Relaxed structures from a DFT study of an N dangling bond (backed by three Ga) near the interface of Si3N4 on the polar faces of GaN

They can include metastable forms and reference structures, such as a clean host or a free molecule. Learned potentials proposed many of the starting structures, and made any amorphous part.

A periodic cell (Ga75H20N146Si50, charge -1), relaxed in r2SCAN:
291
Lattice="11.4786 0 0 -0.4415 11.4701 0 -0.2932 -0.2245 23.9293" pbc="T T T"
H 7.293 10.253 0.013
N 10.162 1.226 0.437
N 0.042 6.622 0.543
N 9.185 4.389 0.697
N 1.685 0.421 0.847
N 6.993 1.955 0.806
N 3.838 2.707 0.845
N 0.764 3.563 0.841
N 6.129 4.964 0.782
N 2.172 8.852 0.836
N 10.54 9.621 0.781
N 4.303 11.087 0.781
N 3.059 5.772 0.879
N 8.304 7.305 0.918
N 5.261 8.068 0.893
N 7.424 10.383 1.006
Ga 8.737 2.499 1.249
Ga 10.049 7.811 1.293
Ga 9.234 10.952 1.31
Ga 6.544 0.249 1.435
Ga 0.401 1.672 1.354
Ga 5.697 3.165 1.416
Ga 10.945 4.878 1.42
Ga 4.761 6.256 1.419
Ga 1.778 7.025 1.368
Ga 0.832 10.166 1.382
Ga 3.372 0.892 1.455
Ga 2.584 4.081 1.47
Ga 7.86 5.6 1.459
Ga 7.059 8.539 1.492
Ga 3.929 9.326 1.488
N 0.357 1.735 3.337
N 8.8 2.491 3.273
N 10.969 4.824 3.344
N 10.12 7.844 3.314
N 9.224 10.93 3.296
N 6.535 0.188 3.396
N 3.474 0.939 3.408
N 5.651 3.246 3.378
N 2.571 3.994 3.414
N 7.87 5.513 3.41
N 4.816 6.306 3.393
N 1.697 7.082 3.358
N 6.995 8.609 3.447
N 3.909 9.357 3.411
N 0.817 10.118 3.362
Ga 1.681 0.441 3.981
Ga 10.092 1.224 3.986
Ga 7.015 1.984 3.952
Ga 3.901 2.725 4.028
Ga 0.801 3.504 3.995
Ga 9.21 4.256 3.983
Ga 6.106 5.017 4.023
Ga 3.027 5.801 3.98
Ga -0.056 6.603 4.009
Ga 8.351 7.325 3.964
Ga 5.241 8.079 4.043
Ga 2.123 8.855 4.015
Ga 10.531 9.629 3.964
Ga 7.455 10.405 3.985
Ga 4.348 11.148 4.047
N 7.009 1.98 5.932
N 9.22 4.264 5.943
N 8.344 7.337 5.941
N 10.531 9.643 5.937
N 1.688 0.451 5.961
N 10.095 1.216 5.957
N 3.902 2.735 5.983
N 0.811 3.503 5.957
N 6.111 5.023 5.972
N 3.021 5.798 5.952
N -0.064 6.574 5.966
N 5.226 8.089 5.989
N 2.131 8.87 5.971
N 7.456 10.408 5.952
N 4.344 11.153 5.998
Ga 7.887 5.551 6.548
Ga 6.563 0.199 6.59
Ga 3.447 0.957 6.617
Ga 0.38 1.725 6.619
Ga 8.765 2.485 6.583
Ga 5.675 3.236 6.59
Ga 2.577 4.018 6.597
Ga 10.982 4.783 6.588
Ga 4.785 6.295 6.594
Ga 1.711 7.08 6.589
Ga 10.098 7.87 6.585
Ga 7.009 8.614 6.558
Ga 3.897 9.363 6.604
Ga 0.808 10.144 6.614
Ga 9.216 10.903 6.6
N 8.76 2.491 8.542
N 5.668 3.231 8.547
N 10.994 4.786 8.547
N 7.881 5.562 8.497
N 4.788 6.285 8.548
N 1.718 7.085 8.537
N 10.109 7.9 8.546
N 6.998 8.623 8.514
N 6.548 0.19 8.559
N 3.446 0.962 8.578
N 0.39 1.724 8.599
N 2.578 4.015 8.561
N 3.893 9.353 8.55
N 0.818 10.145 8.593
N 9.215 10.905 8.57
Ga 9.205 4.298 9.123
Ga -0.054 6.598 9.134
Ga 8.335 7.35 9.113
Ga 5.237 8.079 9.133
Ga 10.087 1.222 9.193
Ga 6.994 1.973 9.186
Ga 3.898 2.746 9.214
Ga 0.834 3.51 9.24
Ga 6.131 5.014 9.15
Ga 3.014 5.798 9.197
Ga 2.135 8.856 9.219
Ga 7.444 10.391 9.18
Ga 4.32 11.137 9.171
Ga 1.707 0.438 9.281
Ga 10.546 9.674 9.276
N 8.346 7.375 11.033
N 10.065 1.241 11.136
N 9.199 4.339 11.052
N 6.143 4.984 11.107
N 3.006 5.801 11.146
N -0.059 6.634 11.058
N 5.247 8.046 11.074
N 4.279 11.092 11.111
N 6.994 1.958 11.158
N 3.896 2.755 11.173
N 0.828 3.526 11.242
N 2.146 8.831 11.181
N 7.431 10.391 11.155
N 1.719 0.426 11.268
N 10.556 9.74 11.317
Ga 6.478 0.152 11.714
Ga 8.775 2.563 11.696
Ga 10.961 4.867 11.652
Ga 7.872 5.622 11.714
Ga 4.799 6.251 11.702
Ga 10.092 7.895 11.731
Ga 7 8.584 11.701
Ga 3.933 9.28 11.747
Ga 5.669 3.217 11.772
Ga 1.675 7.049 11.818
Ga 3.492 0.962 11.862
Ga 0.352 1.71 11.854
Ga 2.604 4.051 11.924
Ga 9.128 10.997 11.863
Ga 0.929 10.102 12.01
H 3.769 1.118 13.444
H 0.209 1.52 13.392
N 6.104 -0.01 13.547
N 8.948 2.95 13.55
N 10.793 5.2 13.588
N 8.082 5.775 13.633
N 5.013 6.102 13.6
N 9.996 7.819 13.631
N 6.984 8.28 13.593
N 1.4 7.125 13.743
N 4.059 8.679 13.743
N 2.949 4.276 13.799
N 9.027 -0.01 13.934
N 5.577 3.133 13.864
H -0.015 4.535 14.006
N 1.565 9.812 13.964
H 6.549 3.382 14.086
Si 9.15 4.572 14.083
H 4.263 9.617 14.123
Si 8.401 7.419 14.154
Si 5.496 7.609 14.196
Si -0.22 6.837 14.271
Si 4.555 4.649 14.355
H 0.446 2.657 14.456
Si 2.383 8.334 14.484
H 9.325 10.963 14.483
Si 5.596 1.323 14.573
Si 6.961 11.168 14.619
Si 8.836 1.711 14.71
N 0.55 3.398 15.154
N 7.256 1.37 15.275
Si 2.173 3.906 15.269
Si 0.891 10.592 15.26
N 1.519 0.8 15.507
N 9.201 4.325 15.75
N 10.667 10.639 15.686
N 3.365 2.736 15.846
N 4.655 0.455 15.902
N 10.097 1.833 15.908
N 5.694 7.647 15.907
N 8.469 7.855 15.862
N 6.591 10.169 15.929
N -0.391 6.789 16.021
N 4.706 4.832 16.085
Si 10.612 3.458 16.178
N 2.805 8.039 16.171
Si -0.104 0.8 16.288
Si 3.019 1.174 16.28
H 9.035 5.111 16.365
N 1.951 5.255 16.399
Si 7.04 8.584 16.451
Si 9.803 7.583 16.913
Si 4.376 7.925 16.904
N 1.286 10.021 16.9
Si 5.272 10.864 16.922
Si 4.536 3.34 16.979
H 6.424 2.061 17.064
Si 3.446 5.393 17.206
Si 0.499 5.752 17.161
Si -0.366 10.195 17.312
N 4.248 9.576 17.528
N 11.072 4.209 17.615
Si 2.51 9.163 17.609
N 5.695 2.362 17.716
N 2.595 1.349 17.927
H 6.812 6.064 17.888
N -0.14 0.319 18.008
N 10.299 8.915 17.953
N 9.398 6.434 18.105
N 4.066 6.697 18.103
N 6.851 0.124 18.169
N 3.495 3.998 18.195
N 7.09 8.766 18.161
H 2.055 0.608 18.346
N 0.609 6.748 18.593
H 8.73 2.144 18.68
Si 7.933 6.006 18.84
Si 2.676 2.728 18.94
Si 7.371 10.365 18.88
N 9.646 2.208 19.116
Si 10.063 3.889 19.06
Si 5.908 1.28 19.154
N 2.109 8.848 19.339
Si 10.363 0.688 19.426
N 8.361 4.432 19.357
Si 10.572 6.513 19.391
N 8.977 10.678 19.496
Si 6.513 8.133 19.742
Si 10.101 9.292 19.667
Si 4.286 6.279 19.832
N 4.974 -0.061 19.945
N 1.305 3.024 19.966
Si 1.61 7.266 19.95
N 3.824 2.299 20.117
N 10.943 4.972 20.076
N 5.432 4.903 20.168
N 2.574 5.859 20.271
N 7.51 6.88 20.292
N 9.906 7.765 20.336
N 4.899 7.927 20.274
N 6.633 9.771 20.315
N 6.405 2.475 20.37
N 2.145 0.321 20.508
Si 7.123 4.037 20.458
Si 1.133 4.649 20.619
N -0.026 9.893 20.6
Si 1.72 10.065 20.588
Si 3.777 0.74 20.801
Si 4.899 3.372 20.763
Si 4.788 9.747 20.807
N 10.989 0.941 21.135
Si 1.131 1.597 21.059
H -0.386 10.701 21.125
Si 8.71 7.404 21.535
H 0.172 8.225 21.529
N 0.719 7.365 21.567
N 3.142 9.881 21.675
Si 7.278 10.146 21.907
N 8.348 0.346 22.118
N 7.367 4.3 22.188
N 0.792 4.826 22.324
N 8.294 8.863 22.269
H 7.546 0.895 22.447
N 4.521 3.635 22.42
N 9.572 6.024 22.357
N 5.537 10.167 22.397
N 4.079 0.94 22.475
Si 9.801 1.278 22.504
N 1.678 2.297 22.541
N 10.129 3.046 22.521
H 5.485 6.111 22.575
Si -0.15 6.231 22.662
Si 8.972 4.416 22.859
Si 0.384 3.353 23.049
Si 5.793 4.724 22.969
Si 4.057 10.829 22.964
Si 3.432 2.405 23.055
H 1.933 8.621 23.743
H 10.158 9.393 23.689
H 5.001 7.878 23.802

A periodic cell (Ga75H20N146Si50, net moment 1 μB), relaxed in r2SCAN:
291
Lattice="11.4786 0 0 -0.4415 11.4701 0 -0.2932 -0.2245 23.9293" pbc="T T T"
H 7.255 10.345 0.011
N 10.166 1.231 0.441
N 0.048 6.626 0.54
N 9.189 4.392 0.687
N 1.693 0.435 0.838
N 6.995 1.966 0.794
N 3.842 2.714 0.838
N 0.766 3.567 0.836
N 6.133 4.978 0.761
N 2.175 8.857 0.826
N 10.553 9.644 0.769
N 4.305 11.093 0.782
N 3.065 5.775 0.86
N 5.265 8.076 0.871
N 8.336 7.34 1.007
N 7.424 10.416 1.002
Ga 8.742 2.493 1.251
Ga 10.151 7.844 1.305
Ga 9.242 10.971 1.312
Ga 6.53 0.276 1.448
Ga 0.408 1.679 1.357
Ga 5.694 3.17 1.406
Ga 10.954 4.875 1.418
Ga 7.849 5.546 1.448
Ga 4.759 6.262 1.408
Ga 1.795 7.03 1.363
Ga 0.852 10.185 1.381
Ga 3.377 0.904 1.456
Ga 2.588 4.087 1.463
Ga 7.013 8.611 1.49
Ga 3.925 9.338 1.486
N 0.36 1.741 3.335
N 8.8 2.501 3.268
N 10.972 4.832 3.337
N 1.699 7.089 3.347
N 10.117 7.85 3.292
N 9.227 10.938 3.29
N 6.536 0.197 3.398
N 3.477 0.948 3.405
N 5.657 3.259 3.366
N 2.574 4.003 3.405
N 7.878 5.542 3.377
N 4.819 6.316 3.378
N 7.006 8.613 3.422
N 3.914 9.364 3.405
N 0.822 10.124 3.356
Ga 1.685 0.451 3.986
Ga 10.096 1.235 3.989
Ga 7.016 1.995 3.958
Ga 3.904 2.734 4.027
Ga 0.807 3.509 3.996
Ga 9.217 4.264 3.978
Ga 6.103 5.028 4.016
Ga 3.029 5.807 3.98
Ga -0.048 6.603 4.007
Ga 8.355 7.339 3.988
Ga 5.24 8.084 4.041
Ga 2.127 8.862 4.016
Ga 10.537 9.646 3.966
Ga 7.46 10.422 3.989
Ga 4.348 11.156 4.052
N 7.011 1.987 5.928
N 9.219 4.274 5.93
N 3.025 5.805 5.944
N 8.346 7.345 5.938
N 10.533 9.647 5.928
N 7.457 10.411 5.945
N 1.69 0.457 5.959
N 10.096 1.223 5.953
N 3.905 2.743 5.977
N 0.812 3.51 5.952
N 6.118 5.032 5.957
N -0.063 6.583 5.955
N 5.233 8.096 5.978
N 2.134 8.875 5.965
N 4.346 11.159 5.995
Ga 6.564 0.206 6.592
Ga 3.449 0.965 6.619
Ga 0.383 1.731 6.622
Ga 8.766 2.492 6.583
Ga 5.677 3.243 6.59
Ga 2.58 4.024 6.598
Ga 10.983 4.789 6.587
Ga 7.888 5.556 6.555
Ga 4.788 6.301 6.594
Ga 1.715 7.086 6.59
Ga 10.104 7.877 6.592
Ga 7.009 8.623 6.567
Ga 3.9 9.369 6.606
Ga 0.812 10.15 6.617
Ga 9.218 10.909 6.602
N 8.762 2.497 8.536
N 5.67 3.237 8.542
N 10.995 4.791 8.54
N 7.883 5.566 8.494
N 4.791 6.289 8.542
N 1.719 7.088 8.532
N 10.111 7.904 8.544
N 7 8.626 8.513
N 3.895 9.355 8.546
N 6.551 0.193 8.555
N 3.448 0.967 8.575
N 0.392 1.728 8.595
N 2.579 4.019 8.557
N 0.819 10.148 8.589
N 9.217 10.908 8.565
Ga 9.207 4.301 9.125
Ga -0.052 6.601 9.136
Ga 8.337 7.354 9.118
Ga 5.238 8.082 9.137
Ga 10.088 1.226 9.193
Ga 6.996 1.978 9.186
Ga 3.9 2.751 9.215
Ga 0.835 3.515 9.24
Ga 6.132 5.018 9.153
Ga 3.016 5.801 9.197
Ga 2.137 8.859 9.22
Ga 7.446 10.396 9.184
Ga 4.322 11.14 9.172
Ga 1.709 0.442 9.282
Ga 10.548 9.678 9.28
N 8.347 7.376 11.034
N 10.065 1.242 11.134
N 9.199 4.34 11.05
N 6.144 4.985 11.105
N 3.007 5.802 11.144
N -0.058 6.635 11.057
N 5.248 8.046 11.074
N 4.279 11.093 11.109
N 6.995 1.959 11.155
N 3.897 2.757 11.171
N 0.829 3.527 11.238
N 2.147 8.832 11.179
N 7.432 10.392 11.153
N 1.72 0.428 11.266
N 10.556 9.741 11.315
Ga 6.478 0.153 11.714
Ga 8.776 2.564 11.697
Ga 10.961 4.868 11.654
Ga 7.873 5.623 11.715
Ga 4.799 6.251 11.704
Ga 10.093 7.897 11.733
Ga 7.001 8.586 11.703
Ga 3.934 9.281 11.749
Ga 5.67 3.217 11.773
Ga 1.676 7.05 11.818
Ga 3.493 0.964 11.861
Ga 0.352 1.711 11.852
Ga 2.604 4.052 11.924
Ga 9.129 10.998 11.866
Ga 0.93 10.103 12.01
H 3.772 1.118 13.444
H 0.208 1.521 13.39
N 6.104 -0.016 13.546
N 8.947 2.946 13.55
N 10.794 5.197 13.588
N 8.082 5.773 13.633
N 5.013 6.098 13.601
N 9.997 7.817 13.632
N 6.984 8.278 13.594
N 1.401 7.122 13.742
N 4.059 8.676 13.743
N 2.948 4.271 13.8
N 9.027 -0.013 13.933
N 5.578 3.129 13.863
H -0.014 4.532 14.005
N 1.565 9.809 13.962
H 6.55 3.378 14.087
Si 9.15 4.568 14.082
H 4.264 9.614 14.124
Si 8.401 7.416 14.152
Si 5.496 7.605 14.196
Si -0.219 6.833 14.27
Si 4.555 4.644 14.355
H 0.444 2.654 14.457
Si 2.384 8.331 14.483
H 9.324 10.959 14.481
Si 5.595 1.318 14.57
Si 6.96 11.163 14.618
Si 8.834 1.707 14.71
N 0.549 3.393 15.157
N 7.254 1.364 15.276
Si 2.172 3.9 15.27
Si 0.89 10.588 15.257
N 1.516 0.796 15.507
N 9.201 4.322 15.75
N 10.665 10.633 15.686
N 3.364 2.729 15.848
N 4.654 0.447 15.902
N 10.094 1.829 15.912
N 5.694 7.64 15.908
N 8.468 7.85 15.862
N 6.591 10.164 15.93
N -0.391 6.783 16.022
N 4.707 4.824 16.087
Si 10.61 3.453 16.178
N 2.804 8.034 16.172
Si -0.107 0.795 16.285
Si 3.017 1.167 16.278
H 9.035 5.11 16.362
N 1.949 5.248 16.403
Si 7.038 8.578 16.449
Si 9.802 7.577 16.909
Si 4.375 7.918 16.903
N 1.286 10.018 16.9
Si 5.271 10.855 16.919
Si 4.537 3.331 16.98
H 6.421 2.049 17.062
Si 3.447 5.385 17.204
Si 0.497 5.746 17.161
Si -0.366 10.188 17.308
N 4.248 9.568 17.532
N 11.068 4.204 17.619
Si 2.511 9.159 17.605
N 5.695 2.349 17.718
N 2.592 1.341 17.928
H 6.805 6.05 17.868
N -0.146 0.309 18.009
N 10.302 8.906 17.954
N 9.393 6.433 18.106
N 4.065 6.689 18.103
N 6.856 0.109 18.176
N 3.497 3.991 18.198
N 7.087 8.756 18.163
H 2.047 0.6 18.341
N 0.599 6.74 18.599
H 8.744 2.13 18.652
Si 7.925 5.99 18.82
Si 2.671 2.721 18.935
Si 7.374 10.351 18.887
N 9.642 2.198 19.125
Si 10.059 3.88 19.058
Si 5.914 1.264 19.152
N 8.354 4.419 19.344
N 2.109 8.842 19.34
Si 10.362 0.678 19.424
Si 10.56 6.51 19.393
N 8.979 10.665 19.513
Si 6.506 8.116 19.733
Si 10.106 9.285 19.66
Si 4.279 6.268 19.827
Si 1.607 7.26 19.945
N 4.977 -0.076 19.953
N 1.297 3.019 19.964
N 3.812 2.291 20.12
N 10.925 4.97 20.086
N 5.429 4.893 20.169
N 2.567 5.851 20.273
N 7.497 6.855 20.279
N 9.886 7.765 20.347
N 4.895 7.917 20.277
N 6.646 9.746 20.328
N 6.399 2.462 20.37
Si 7.117 4.024 20.443
N 2.143 0.311 20.51
Si 1.126 4.645 20.613
N -0.027 9.88 20.607
Si 1.718 10.056 20.588
Si 3.776 0.732 20.797
Si 4.894 3.359 20.755
Si 4.779 9.729 20.808
N 10.99 0.929 21.139
Si 1.131 1.59 21.056
H -0.385 10.695 21.122
Si 8.685 7.363 21.522
H 0.167 8.225 21.527
N 0.708 7.36 21.565
N 3.137 9.869 21.682
Si 7.255 10.104 21.927
N 8.359 0.294 22.146
N 7.366 4.291 22.178
N 0.782 4.822 22.323
N 4.517 3.631 22.413
N 9.553 6.018 22.383
N 8.21 8.763 22.35
N 5.528 10.147 22.408
H 7.559 0.841 22.487
N 4.078 0.935 22.473
Si 9.805 1.258 22.502
N 1.677 2.294 22.538
N 10.125 3.031 22.52
H 5.494 6.115 22.56
Si -0.152 6.229 22.653
Si 8.971 4.388 22.844
Si 5.788 4.72 22.941
Si 3.429 2.402 23.047
Si 0.384 3.347 23.044
Si 4.049 10.825 22.963
H 1.938 8.63 23.733
H 10.188 9.416 23.677
H 4.991 7.896 23.78

A periodic cell (Ga75H20N146Si50, charge +1), relaxed in r2SCAN:
291
Lattice="11.4786 0 0 -0.4415 11.4701 0 -0.2932 -0.2245 23.9293" pbc="T T T"
H 7.254 10.306 0.008
N 10.164 1.229 0.435
N 0.042 6.628 0.537
N 9.187 4.391 0.688
N 6.993 1.96 0.79
N 3.841 2.713 0.839
N 0.763 3.567 0.837
N 6.132 4.973 0.766
N 2.175 8.856 0.822
N 10.547 9.636 0.767
N 4.303 11.091 0.779
N 1.688 0.437 0.881
N 3.056 5.774 0.898
N 8.322 7.328 0.933
N 5.263 8.074 0.873
N 7.422 10.4 0.997
Ga 8.735 2.497 1.255
Ga 10.095 7.833 1.3
Ga 9.235 10.963 1.309
Ga 6.539 0.265 1.446
Ga 0.387 1.689 1.366
Ga 5.7 3.17 1.413
Ga 10.946 4.878 1.421
Ga 7.858 5.582 1.443
Ga 4.775 6.265 1.41
Ga 1.772 7.04 1.374
Ga 0.839 10.164 1.381
Ga 3.393 0.903 1.464
Ga 2.579 4.067 1.473
Ga 7.04 8.576 1.484
Ga 3.929 9.333 1.487
N 0.358 1.739 3.335
N 8.799 2.498 3.266
N 10.97 4.83 3.338
N 1.698 7.086 3.348
N 10.117 7.85 3.296
N 0.82 10.123 3.349
N 9.225 10.936 3.287
N 6.535 0.194 3.395
N 3.475 0.945 3.406
N 5.655 3.254 3.368
N 2.572 4.001 3.408
N 7.875 5.534 3.382
N 4.812 6.311 3.375
N 7.002 8.61 3.426
N 3.912 9.362 3.404
Ga 1.682 0.448 3.99
Ga 10.09 1.23 3.99
Ga 7.015 1.991 3.96
Ga 3.905 2.731 4.031
Ga 0.802 3.509 4
Ga 9.211 4.262 3.979
Ga 6.106 5.024 4.015
Ga 3.027 5.806 3.988
Ga -0.055 6.604 4.008
Ga 8.354 7.335 3.981
Ga 5.241 8.084 4.039
Ga 2.128 8.862 4.017
Ga 10.531 9.642 3.964
Ga 7.457 10.415 3.986
Ga 4.35 11.152 4.053
N 7.01 1.984 5.929
N 9.218 4.271 5.931
N 3.023 5.803 5.947
N 8.346 7.343 5.937
N 10.532 9.647 5.927
N 7.457 10.41 5.944
N 1.689 0.455 5.958
N 10.095 1.221 5.952
N 3.903 2.74 5.978
N 0.812 3.508 5.953
N 6.115 5.03 5.958
N -0.063 6.581 5.956
N 5.23 8.092 5.977
N 2.132 8.874 5.964
N 4.345 11.157 5.995
Ga 6.564 0.203 6.591
Ga 3.448 0.961 6.62
Ga 0.381 1.728 6.622
Ga 8.765 2.49 6.584
Ga 5.677 3.241 6.59
Ga 2.579 4.022 6.601
Ga 10.981 4.788 6.587
Ga 7.888 5.555 6.552
Ga 4.787 6.3 6.595
Ga 1.713 7.084 6.591
Ga 10.101 7.876 6.588
Ga 7.01 8.62 6.563
Ga 3.899 9.367 6.604
Ga 0.81 10.148 6.617
Ga 9.217 10.907 6.601
N 8.762 2.495 8.537
N 5.669 3.235 8.543
N 10.994 4.789 8.541
N 7.882 5.564 8.494
N 4.79 6.287 8.544
N 1.719 7.087 8.534
N 10.111 7.902 8.543
N 6.999 8.624 8.511
N 3.895 9.354 8.546
N 6.551 0.191 8.555
N 3.447 0.965 8.576
N 0.392 1.726 8.597
N 2.579 4.017 8.56
N 0.82 10.147 8.59
N 9.217 10.907 8.564
Ga 9.206 4.299 9.123
Ga -0.054 6.6 9.134
Ga 8.337 7.353 9.114
Ga 5.239 8.081 9.134
Ga 10.088 1.225 9.192
Ga 6.996 1.975 9.183
Ga 3.899 2.749 9.212
Ga 0.833 3.513 9.239
Ga 6.132 5.017 9.15
Ga 3.015 5.799 9.196
Ga 2.136 8.857 9.217
Ga 7.447 10.393 9.178
Ga 4.322 11.139 9.168
Ga 1.709 0.441 9.282
Ga 10.547 9.676 9.275
N 8.347 7.375 11.033
N 10.067 1.241 11.135
N 9.2 4.338 11.051
N 6.145 4.984 11.107
N 3.008 5.799 11.149
N -0.058 6.634 11.058
N 5.249 8.044 11.075
N 7.434 10.39 11.15
N 4.28 11.091 11.108
N 6.996 1.956 11.155
N 3.898 2.756 11.175
N 0.83 3.527 11.241
N 2.147 8.83 11.179
N 1.721 0.428 11.271
N 10.557 9.739 11.314
Ga 6.481 0.148 11.707
Ga 8.777 2.562 11.695
Ga 10.96 4.867 11.65
Ga 7.875 5.622 11.71
Ga 4.802 6.25 11.699
Ga 10.093 7.896 11.729
Ga 7.002 8.585 11.699
Ga 3.934 9.28 11.742
Ga 5.674 3.216 11.765
Ga 1.675 7.05 11.812
Ga 3.497 0.96 11.858
Ga 0.352 1.711 11.854
Ga 2.605 4.048 11.912
Ga 9.13 10.997 11.858
Ga 0.928 10.102 12.001
H 3.799 1.125 13.445
H 0.209 1.533 13.395
N 6.108 -0.029 13.54
N 8.943 2.947 13.552
N 10.79 5.197 13.588
N 8.078 5.774 13.634
N 5.011 6.096 13.603
N 9.997 7.815 13.632
N 6.983 8.28 13.594
N 1.406 7.111 13.745
N 4.058 8.672 13.744
N 2.958 4.268 13.813
N 9.029 -0.015 13.932
N 5.58 3.127 13.869
H -0.021 4.53 14.003
N 1.56 9.8 13.963
H 6.556 3.369 14.086
Si 9.146 4.567 14.083
H 4.264 9.612 14.119
Si 8.4 7.417 14.152
Si 5.496 7.609 14.196
Si -0.221 6.83 14.27
Si 4.577 4.639 14.363
H 0.442 2.663 14.461
Si 2.386 8.328 14.481
H 9.328 10.956 14.477
Si 5.598 1.308 14.554
Si 6.964 11.157 14.613
Si 8.833 1.703 14.707
N 0.544 3.401 15.166
N 7.251 1.358 15.27
Si 2.158 3.917 15.285
Si 0.888 10.584 15.255
N 1.516 0.794 15.502
N 10.665 10.633 15.688
N 9.197 4.327 15.754
N 4.652 0.458 15.895
N 10.091 1.831 15.913
N 3.346 2.747 15.859
N 5.695 7.639 15.909
N 8.469 7.851 15.864
N 6.59 10.164 15.929
N -0.389 6.786 16.026
N 4.717 4.825 16.093
Si 10.601 3.455 16.185
N 2.807 8.034 16.174
Si -0.11 0.796 16.282
Si 3.016 1.166 16.268
H 9.027 5.117 16.362
N 1.952 5.259 16.412
Si 7.039 8.578 16.448
Si 9.802 7.581 16.91
Si 4.379 7.922 16.904
N 1.287 10.022 16.9
Si 5.274 10.863 16.913
Si 4.545 3.337 16.984
H 6.423 2.049 17.06
Si 3.453 5.392 17.209
Si 0.492 5.75 17.165
Si -0.364 10.191 17.309
N 4.247 9.576 17.525
N 11.066 4.209 17.627
Si 2.511 9.162 17.605
N 5.693 2.344 17.715
N 2.592 1.347 17.92
H 6.808 6.055 17.878
N -0.143 0.313 18.009
N 10.307 8.907 17.958
N 9.396 6.439 18.114
N 4.069 6.694 18.107
N 6.854 0.113 18.172
N 3.498 3.993 18.196
N 7.089 8.758 18.163
H 2.02 0.614 18.315
N 0.603 6.737 18.607
H 8.738 2.135 18.666
Si 7.929 5.996 18.829
Si 2.673 2.72 18.936
Si 7.374 10.355 18.881
N 9.642 2.202 19.127
Si 10.057 3.881 19.063
Si 5.912 1.264 19.154
N 2.111 8.843 19.338
Si 10.363 0.682 19.425
N 8.361 4.427 19.356
Si 10.564 6.521 19.399
N 8.98 10.67 19.51
Si 6.51 8.126 19.735
Si 10.106 9.293 19.66
Si 4.288 6.274 19.831
Si 1.614 7.263 19.95
N 4.978 -0.076 19.951
N 1.306 3.024 19.971
N 3.821 2.291 20.112
N 10.94 4.976 20.089
N 5.433 4.895 20.163
N 2.575 5.853 20.275
N 7.5 6.865 20.289
N 9.883 7.772 20.349
N 4.898 7.922 20.277
N 6.646 9.756 20.323
N 6.402 2.466 20.366
Si 7.121 4.025 20.449
N 2.144 0.315 20.501
Si 1.148 4.649 20.621
N -0.024 9.88 20.607
Si 1.72 10.059 20.584
Si 3.777 0.733 20.795
Si 4.896 3.364 20.755
Si 4.781 9.732 20.807
N 10.99 0.93 21.138
Si 1.13 1.589 21.057
H -0.385 10.691 21.128
Si 8.686 7.371 21.532
H 0.177 8.23 21.532
N 0.71 7.36 21.561
N 3.138 9.872 21.678
Si 7.257 10.134 21.917
N 8.352 0.319 22.134
N 7.367 4.293 22.18
N 0.794 4.822 22.328
N 8.242 8.804 22.326
N 4.515 3.635 22.412
N 9.566 6.013 22.365
N 5.531 10.153 22.402
N 4.077 0.935 22.471
H 7.556 0.862 22.492
Si 9.804 1.264 22.503
N 1.674 2.284 22.545
N 10.129 3.036 22.515
H 5.488 6.112 22.561
Si -0.145 6.23 22.66
Si 8.969 4.389 22.851
Si 3.434 2.401 23.049
Si 0.382 3.345 23.047
Si 5.79 4.721 22.951
Si 4.051 10.826 22.963
H 1.94 8.624 23.73
H 10.175 9.406 23.676
H 4.996 7.891 23.782
